Relaxed crystal structures

Ti3Zn2 (I4/mmm), relaxed in r2SCAN:
{"group": "I4/mmm", "cell": {"a": 2.887, "c": 18.961}, "sites": [["Ti", "2a", 0, 0, 0], ["Ti", "4e", 0, 0, 0.1984], ["Zn", "4e", 0, 0, 0.4018]]}
